Relaxed point defects in WNa2O4 (Fd-3m)

Each is one defect in a periodic cell, named by the atoms that it adds and removes. Nearby atoms may have rearranged, and its site needn't be the most stable one. Unless it was free, the lattice is the bulk crystal's, which may come from another functional.

F in place of one O atom (FNa24O47W12, charge -2, atomic moments summing to 0.9 μB), relaxed in HSE06:
84
Lattice="-9.0889 -4.5444 4.5444 -4.5444 4.5444 9.0889 -4.5444 9.0889 -4.5444" pbc="T T T"
O -6.953 6.712 -2.31
Na -4.577 6.792 -2.3
O -4.665 2.383 -0.086
O -6.715 4.443 -0.095
O -9.173 6.953 -0.104
Na -2.236 2.227 -0.008
O -11.395 4.604 -0.045
Na -9.163 4.583 0.02
Na -6.816 6.841 0.009
O -4.43 6.703 0.131
O -6.891 9.205 0.1
W -12.97 5.191 0.68
W -7.938 1.144 1.145
W -7.914 10.252 1.116
O -8.979 0.121 2.158
O -6.91 2.173 2.177
O -13.665 4.552 2.214
O -4.433 4.654 2.181
O -8.897 9.208 2.151
Na -11.347 -0.002 2.284
Na -2.315 -0.009 2.273
Na -4.527 2.269 2.282
Na -6.823 4.54 2.283
Na -9.094 6.826 2.265
O -4.681 -0.095 2.41
O -11.249 2.366 2.386
O -2.158 2.408 2.369
O -9.176 4.437 2.385
O -6.695 6.922 2.373
F -11.153 7.118 2.488
W -5.705 -1.124 3.445
W -10.234 3.425 3.4
W -5.668 7.958 3.396
O -9.205 2.398 4.43
O -6.688 8.976 4.437
O -9.032 -2.289 4.534
O -6.697 -0.044 4.452
O -11.252 4.439 4.454
Na -13.611 4.575 4.47
Na -11.362 6.828 4.549
O -13.732 6.943 4.455
Na -9.122 9.04 4.511
O -9.221 11.276 4.455
Na -9.043 -0.057 4.583
O -4.403 2.171 4.61
Na -4.53 4.527 4.569
O -6.913 4.656 4.628
O -11.473 0.109 4.659
Na -6.767 2.309 4.665
O -8.939 6.699 4.69
O -11.482 9.205 4.735
W -12.484 1.136 5.699
W -7.929 5.653 5.703
W -12.515 10.25 5.719
O -11.45 2.169 6.72
O -9.008 4.656 6.716
O -15.952 6.718 6.681
O -6.918 6.713 6.714
O -13.529 9.2 6.738
O -4.603 4.443 6.838
Na -11.353 4.538 6.806
Na -13.63 6.843 6.82
O -9.177 -0.05 6.935
Na -6.748 0.144 6.881
Na -8.956 2.311 6.866
O -13.732 4.446 6.911
O -11.26 6.916 6.944
O -9.192 8.963 6.944
O -6.601 2.525 7.016
W -10.183 -1.129 7.928
W -10.234 7.951 7.969
W -5.514 3.557 8.138
O -11.226 -0.105 8.95
O -13.72 2.387 8.96
O -6.853 4.403 9.036
Na -11.35 2.266 9.096
Na -9.092 4.524 9.106
Na -15.953 6.833 9.059
O -9.026 2.162 9.228
O -11.465 4.656 9.192
O -13.506 6.712 9.202
Na -11.356 0.008 11.328
Na -13.629 2.254 11.364
O -11.252 2.424 11.45
